Relaxed structures from a DFT study of Zr substituting for Al at the Σ9 (221)[1-10] symmetric tilt grain boundary in CsCl-type NiAl; one Zr atom per 0.25 nm² of boundary, pulled along its normal at 0 K with the lateral lattice held, 56-site bicrystal 4.0 Å across at its narrowest with boundaries 14 Å apart

They can include metastable forms, forms that only their symmetry keeps from distorting, and reference structures, such as a clean host or a free molecule. Many lattices were held, and may come from another functional. Learned potentials proposed many of the starting structures, and made any amorphous part.

A periodic cell (26 Al, 28 Ni and 2 Zr atoms), relaxed in r2SCAN with the lattice held, which leaves a tensile stress of 21.9 GPa along z:
56
Lattice="4.0475 0 0 2.0238 6.0713 0 0 0 33.5319" pbc="T T T"
Ni 4.046 1.45 1.128
Ni 4.047 5.81 1.162
Zr 2.028 2.513 2.907
Al 2.023 5.878 3.12
Ni 4.044 4.396 3.933
Ni 4.046 1.857 4.825
Al 2.022 0.484 5.352
Ni 2.022 5.209 5.867
Al 4.046 3.821 6.372
Ni 2.022 2.475 6.99
Al 4.046 1.124 7.432
Ni 4.047 5.855 7.923
Al 2.023 4.527 8.494
Ni 4.046 3.155 8.905
Al 2.024 1.844 9.55
Ni 4.048 0.483 10.079
Al 4.048 5.173 10.522
Ni 2.026 3.91 11.231
Al 4.048 2.519 11.601
Ni 2.024 1.075 12.036
Ni 4.049 4.636 13.073
Al 4.049 0.08 13.245
Al 2.026 3.12 13.632
Ni 2.027 0.703 14.831
Ni 4.052 2.427 14.861
Al 4.053 4.508 16.212
Al 4.052 0.496 16.391
Al 2.028 2.534 16.579
Ni 2.029 0.268 17.927
Ni 2.03 4.628 17.892
Zr 4.049 3.563 19.673
Al 4.053 0.197 19.887
Ni 2.031 1.678 20.7
Ni 2.029 4.218 21.591
Al 4.053 5.591 22.119
Ni 4.053 0.865 22.635
Al 2.029 2.254 23.139
Ni 4.053 3.6 23.758
Al 2.028 4.95 24.199
Ni 2.028 0.22 24.691
Al 4.052 1.548 25.262
Ni 2.028 2.921 25.673
Al 4.051 4.231 26.318
Ni 2.028 5.592 26.848
Al 2.027 0.903 27.291
Ni 4.05 2.165 28.001
Al 2.027 3.557 28.37
Ni 4.05 5 28.804
Ni 2.026 1.441 29.844
Al 2.026 5.998 30.012
Al 4.049 2.956 30.401
Ni 2.024 3.65 31.628
Ni 4.049 5.374 31.6
Al 2.023 1.569 32.977
Al 2.024 5.581 33.159
Al 4.047 3.543 33.348

A periodic cell (26 Al, 28 Ni and 2 Zr atoms), relaxed in r2SCAN with the lattice held, which leaves a tensile stress of 22.0 GPa along z:
56
Lattice="4.0475 0 0 2.0238 6.0713 0 0 0 33.9476" pbc="T T T"
Ni 4.051 1.451 1.105
Ni 4.051 5.859 1.102
Zr 2.043 2.452 3.027
Al 2.036 5.888 3.192
Ni 4.056 4.392 4.046
Ni 4.059 1.847 4.925
Al 2.034 0.471 5.464
Ni 2.034 5.198 5.99
Al 4.057 3.806 6.482
Ni 2.033 2.463 7.104
Al 4.057 1.111 7.544
Ni 4.056 5.84 8.042
Al 2.033 4.511 8.611
Ni 4.056 3.137 9.011
Al 2.033 1.834 9.67
Ni 4.057 0.468 10.184
Al 4.057 5.155 10.64
Ni 2.034 3.898 11.369
Al 4.057 2.502 11.719
Ni 2.032 1.058 12.157
Ni 4.056 4.62 13.194
Al 4.056 0.066 13.386
Al 2.033 3.098 13.766
Ni 2.032 0.689 14.969
Ni 4.057 2.415 15.02
Al 4.057 4.482 16.386
Al 4.056 0.472 16.536
Al 2.033 2.524 16.721
Ni 2.033 0.223 18.077
Ni 2.035 4.629 18.08
Zr 4.046 3.628 20.006
Al 4.051 0.193 20.168
Ni 2.03 1.69 21.024
Ni 2.028 4.234 21.903
Al 4.053 5.611 22.442
Ni 4.053 0.883 22.968
Al 2.03 2.275 23.46
Ni 4.054 3.618 24.082
Al 2.03 4.97 24.521
Ni 2.03 0.241 25.02
Al 4.054 1.569 25.587
Ni 2.031 2.943 25.988
Al 4.054 4.247 26.646
Ni 2.029 5.612 27.161
Al 2.029 0.925 27.616
Ni 4.053 2.183 28.346
Al 2.03 3.578 28.694
Ni 4.054 5.021 29.132
Ni 2.029 1.46 30.169
Al 2.03 6.013 30.361
Al 4.053 2.982 30.741
Ni 4.053 5.391 31.942
Ni 2.028 3.665 31.995
Al 2.029 1.598 33.359
Al 2.029 5.608 33.51
Al 4.052 3.556 33.695

A periodic cell (26 Al, 28 Ni and 2 Zr atoms), relaxed in PBEsol with the lattice held, which leaves a compressive stress of 3.6 GPa along z:
56
Lattice="4.0488 0 0 2.0244 6.0731 0 0 0 27.7206" pbc="T T T"
Al 4.046 4.218 0.293
Ni 2.023 0.406 1.199
Ni 4.048 2.033 1.244
Al 2.024 5.777 2.297
Zr 2.024 2.819 2.69
Ni 4.048 4.385 2.687
Ni 4.047 1.575 3.784
Al 2.023 0.226 4.087
Ni 2.023 4.924 4.554
Al 4.048 3.609 5.008
Ni 2.024 2.239 5.456
Al 4.048 0.88 6.032
Ni 4.047 5.613 6.465
Al 2.023 4.255 6.908
Ni 4.048 2.929 7.396
Al 2.022 1.581 7.852
Ni 4.046 0.196 8.384
Al 4.047 4.929 8.8
Ni 2.022 3.614 9.296
Al 4.046 2.202 9.766
Ni 2.021 0.852 10.132
Al 2.022 5.66 10.864
Ni 4.046 4.192 11.081
Al 2.022 2.878 11.621
Ni 4.046 1.789 12.263
Ni 2.021 0.198 12.431
Al 4.045 3.866 13.514
Al 2.021 5.844 13.58
Al 2.023 1.856 14.153
Ni 2.02 4.04 15.104
Ni 4.045 5.668 15.058
Al 4.044 0.295 16.158
Ni 2.02 1.688 16.548
Zr 4.045 3.254 16.55
Ni 2.021 4.496 17.645
Al 4.045 5.846 17.948
Ni 4.046 1.148 18.415
Al 2.021 2.463 18.868
Ni 4.045 3.834 19.317
Al 2.021 5.193 19.892
Ni 2.021 0.46 20.325
Al 4.046 1.818 20.769
Ni 2.021 3.144 21.256
Al 4.046 4.492 21.713
Ni 2.022 5.877 22.245
Al 2.023 1.144 22.661
Ni 4.047 2.459 23.157
Al 2.022 3.871 23.626
Ni 4.047 5.22 23.993
Al 4.047 0.414 24.724
Ni 2.022 1.881 24.942
Al 4.046 3.195 25.482
Ni 2.022 4.285 26.123
Ni 4.047 5.876 26.292
Al 4.047 0.231 27.44
Al 2.024 2.208 27.374

A periodic cell (26 Al, 28 Ni and 2 Zr atoms), relaxed in PBEsol with the lattice held, which leaves a tensile stress of 4.0 GPa along z:
56
Lattice="4.0488 0 0 2.0244 6.0731 0 0 0 28.5522" pbc="T T T"
Al 4.041 4.153 0.294
Ni 2.018 0.337 1.189
Ni 4.042 1.978 1.295
Al 2.018 5.772 2.391
Zr 2.019 2.751 2.773
Ni 4.043 4.351 2.768
Ni 4.043 1.536 3.942
Al 2.018 0.178 4.252
Ni 2.019 4.888 4.69
Al 4.043 3.579 5.161
Ni 2.019 2.205 5.634
Al 4.043 0.85 6.228
Ni 4.043 5.581 6.672
Al 2.019 4.231 7.114
Ni 4.043 2.907 7.607
Al 2.018 1.562 8.091
Ni 4.042 0.184 8.637
Al 4.041 4.906 9.051
Ni 2.017 3.606 9.571
Al 4.042 2.2 10.049
Ni 2.017 0.822 10.409
Al 2.017 5.684 11.216
Ni 4.041 4.219 11.393
Al 2.017 2.864 11.918
Ni 4.041 1.85 12.651
Ni 2.016 0.248 12.789
Al 4.039 3.933 13.901
Al 2.016 5.926 14.014
Al 2.016 1.927 14.57
Ni 4.04 5.742 15.465
Ni 2.015 4.101 15.572
Al 4.039 0.307 16.667
Ni 2.014 1.729 17.044
Zr 4.038 3.328 17.049
Ni 2.015 4.543 18.218
Al 4.039 5.901 18.528
Ni 4.039 1.19 18.966
Al 2.014 2.499 19.437
Ni 4.039 3.874 19.91
Al 2.014 5.228 20.504
Ni 2.014 0.497 20.948
Al 4.039 1.848 21.39
Ni 2.014 3.172 21.883
Al 4.04 4.517 22.367
Ni 2.016 5.894 22.913
Al 2.016 1.173 23.327
Ni 4.041 2.473 23.847
Al 2.017 3.878 24.326
Ni 4.041 5.256 24.686
Al 4.041 0.395 25.492
Ni 2.017 1.86 25.669
Al 4.041 3.214 26.195
Ni 2.017 4.229 26.927
Ni 4.042 5.831 27.065
Al 2.018 2.146 28.177
Al 4.042 0.152 28.29

A periodic cell (26 Al, 28 Ni and 2 Zr atoms), relaxed in PBEsol with the lattice held, which leaves a tensile stress of 10.0 GPa along z:
56
Lattice="4.0488 0 0 2.0244 6.0731 0 0 0 29.3838" pbc="T T T"
Al 4.042 4.106 0.288
Ni 2.018 0.287 1.181
Ni 4.043 1.943 1.334
Al 2.019 5.773 2.478
Zr 2.02 2.687 2.858
Ni 4.044 4.327 2.852
Ni 4.044 1.496 4.099
Al 2.019 0.134 4.423
Ni 2.02 4.849 4.815
Al 4.043 3.549 5.317
Ni 2.019 2.174 5.814
Al 4.043 0.818 6.421
Ni 4.044 5.55 6.882
Al 2.019 4.204 7.318
Ni 4.043 2.882 7.816
Al 2.018 1.538 8.329
Ni 4.042 0.166 8.882
Al 4.042 4.876 9.301
Ni 2.018 3.584 9.847
Al 4.042 2.186 10.325
Ni 2.017 0.786 10.686
Al 2.018 5.695 11.569
Ni 4.041 4.225 11.699
Al 2.017 2.834 12.216
Ni 4.041 1.89 13.046
Ni 2.015 0.272 13.143
Al 4.039 3.976 14.287
Al 2.015 5.98 14.441
Al 2.015 1.97 14.98
Ni 4.039 5.789 15.874
Ni 2.015 4.133 16.027
Al 4.039 0.301 17.171
Ni 2.014 1.747 17.546
Zr 4.039 3.386 17.548
Ni 2.015 4.575 18.79
Al 4.039 5.938 19.114
Ni 4.039 1.222 19.51
Al 2.015 2.524 20.01
Ni 4.04 3.899 20.507
Al 2.015 5.254 21.112
Ni 2.015 0.523 21.572
Al 4.039 1.869 22.011
Ni 2.015 3.192 22.507
Al 4.039 4.535 23.021
Ni 2.016 5.907 23.574
Al 2.016 1.197 23.993
Ni 4.04 2.489 24.538
Al 2.016 3.888 25.017
Ni 4.04 5.287 25.377
Al 4.04 0.379 26.259
Ni 2.016 1.85 26.39
Al 4.04 3.239 26.908
Ni 2.016 4.186 27.736
Ni 4.042 5.803 27.835
Al 2.019 2.1 28.979
Al 4.042 0.096 29.131

A periodic cell (26 Al, 28 Ni and 2 Zr atoms), relaxed in PBEsol with the lattice held, which leaves a tensile stress of 14.4 GPa along z:
56
Lattice="4.0488 0 0 2.0244 6.0731 0 0 0 30.2154" pbc="T T T"
Al 4.039 4.077 0.271
Ni 2.016 0.257 1.176
Ni 4.04 1.926 1.36
Al 2.016 5.784 2.556
Zr 2.016 2.624 2.944
Ni 4.041 4.311 2.939
Ni 4.041 1.456 4.259
Al 2.017 0.094 4.599
Ni 2.017 4.801 4.914
Al 4.041 3.517 5.479
Ni 2.017 2.141 5.997
Al 4.042 0.78 6.609
Ni 4.043 5.518 7.1
Al 2.019 4.171 7.522
Ni 4.043 2.849 8.012
Al 2.018 1.508 8.566
Ni 4.042 0.133 9.114
Al 4.043 4.833 9.549
Ni 2.019 3.547 10.129
Al 4.043 2.154 10.588
Ni 2.019 0.738 10.959
Al 2.019 5.69 11.92
Ni 4.044 4.208 11.998
Al 2.019 2.784 12.513
Ni 4.043 1.907 13.449
Ni 2.018 0.27 13.495
Al 4.042 3.995 14.672
Al 2.018 6.004 14.86
Al 2.019 1.989 15.379
Ni 4.042 5.809 16.285
Ni 2.018 4.14 16.469
Al 4.042 0.282 17.665
Ni 2.017 1.754 18.047
Zr 4.041 3.441 18.053
Ni 2.016 4.61 19.367
Al 4.041 5.972 19.707
Ni 4.041 1.265 20.022
Al 2.017 2.549 20.587
Ni 4.041 3.925 21.106
Al 2.016 5.285 21.717
Ni 2.015 0.548 22.208
Al 4.04 1.895 22.63
Ni 2.015 3.216 23.121
Al 4.04 4.558 23.674
Ni 2.016 5.931 24.223
Al 2.015 1.232 24.656
Ni 4.039 2.519 25.238
Al 2.015 3.911 25.696
Ni 4.039 5.328 26.067
Al 4.039 0.376 27.026
Ni 2.015 1.858 27.106
Al 4.039 3.281 27.621
Ni 2.015 4.159 28.556
Ni 4.04 5.795 28.602
Al 2.017 2.071 29.779
Al 4.04 0.062 29.967

A periodic cell (26 Al, 28 Ni and 2 Zr atoms), relaxed in PBEsol with the lattice held, which leaves a tensile stress of 17.3 GPa along z:
56
Lattice="4.0488 0 0 2.0244 6.0731 0 0 0 31.0471" pbc="T T T"
Al 4.044 4.084 0.247
Ni 2.021 0.265 1.166
Ni 4.045 1.941 1.368
Al 2.021 5.82 2.62
Zr 2.021 2.556 3.036
Ni 4.047 4.306 3.017
Ni 4.048 1.41 4.441
Al 2.022 0.048 4.794
Ni 2.022 4.715 4.921
Al 4.047 3.492 5.661
Ni 2.022 2.105 6.189
Al 4.047 0.738 6.808
Ni 4.048 5.502 7.375
Al 2.023 4.14 7.731
Ni 4.047 2.823 8.198
Al 2.023 1.492 8.822
Ni 4.046 0.101 9.34
Al 4.047 4.786 9.811
Ni 2.023 3.513 10.45
Al 4.047 2.116 10.851
Ni 2.022 0.688 11.24
Ni 4.046 4.178 12.302
Al 2.022 5.673 12.272
Al 2.021 2.725 12.828
Ni 2.02 0.248 13.849
Ni 4.045 1.9 13.848
Al 4.044 3.99 15.051
Al 2.02 5.999 15.267
Al 2.021 1.982 15.771
Ni 4.044 5.8 16.69
Ni 2.019 4.124 16.892
Al 4.044 0.247 18.143
Ni 2.018 1.76 18.541
Zr 4.043 3.509 18.559
Ni 2.018 4.656 19.963
Al 4.043 6.018 20.317
Ni 4.044 1.35 20.445
Al 2.019 2.574 21.184
Ni 4.043 3.961 21.713
Al 2.019 5.328 22.331
Ni 2.018 0.564 22.897
Al 4.043 1.926 23.255
Ni 2.019 3.243 23.721
Al 4.043 4.574 24.346
Ni 2.019 5.965 24.863
Al 2.019 1.28 25.334
Ni 4.043 2.553 25.973
Al 2.019 3.95 26.373
Ni 4.043 5.378 26.764
Al 4.043 0.393 27.795
Ni 2.019 1.888 27.824
Al 4.044 3.34 28.35
Ni 2.02 4.166 29.372
Ni 4.044 5.818 29.372
Al 2.021 2.075 30.575
Al 4.045 0.067 30.79

A periodic cell (26 Al, 28 Ni and 2 Zr atoms), relaxed in PBEsol with the lattice held, which leaves a tensile stress of 19.0 GPa along z:
56
Lattice="4.0488 0 0 2.0244 6.0731 0 0 0 31.8787" pbc="T T T"
Al 4.045 4.109 0.211
Ni 2.022 0.298 1.156
Ni 4.046 1.971 1.345
Al 2.022 5.868 2.672
Ni 4.048 4.295 3.048
Zr 2.022 2.469 3.099
Ni 4.047 1.354 4.637
Ni 2.022 4.606 4.88
Al 4.047 6.059 4.966
Al 4.047 3.462 5.853
Ni 2.022 2.047 6.395
Al 4.047 0.679 7.016
Ni 4.048 5.469 7.657
Al 2.023 4.093 7.977
Ni 4.047 2.775 8.362
Al 2.023 1.47 9.09
Ni 4.047 0.06 9.571
Al 4.048 4.721 10.079
Ni 2.024 3.48 10.808
Al 4.048 2.067 11.121
Ni 2.023 0.628 11.525
Ni 4.047 4.13 12.612
Al 2.023 5.635 12.628
Al 2.022 2.653 13.155
Ni 2.022 0.205 14.201
Ni 4.046 1.864 14.242
Al 4.046 3.964 15.413
Al 2.021 5.969 15.663
Al 2.022 1.949 16.147
Ni 4.046 5.759 17.093
Ni 2.02 4.086 17.281
Al 4.045 0.188 18.611
Ni 2.019 1.763 18.985
Zr 4.044 3.59 19.037
Ni 2.019 4.703 20.577
Ni 4.045 1.453 20.816
Al 4.044 6.072 20.905
Al 2.02 2.596 21.793
Ni 4.044 4.011 22.337
Al 2.02 5.381 22.955
Ni 2.019 0.59 23.599
Al 4.044 1.966 23.919
Ni 2.02 3.285 24.299
Al 4.043 4.588 25.032
Ni 2.02 5.998 25.512
Al 2.019 1.337 26.02
Ni 4.042 2.576 26.753
Al 2.019 3.99 27.062
Ni 4.043 5.429 27.466
Al 4.044 0.423 28.569
Ni 2.019 1.928 28.555
Al 4.045 3.405 29.098
Ni 4.044 5.852 30.143
Ni 2.021 4.195 30.184
Al 2.021 2.095 31.355
Al 4.045 0.09 31.605
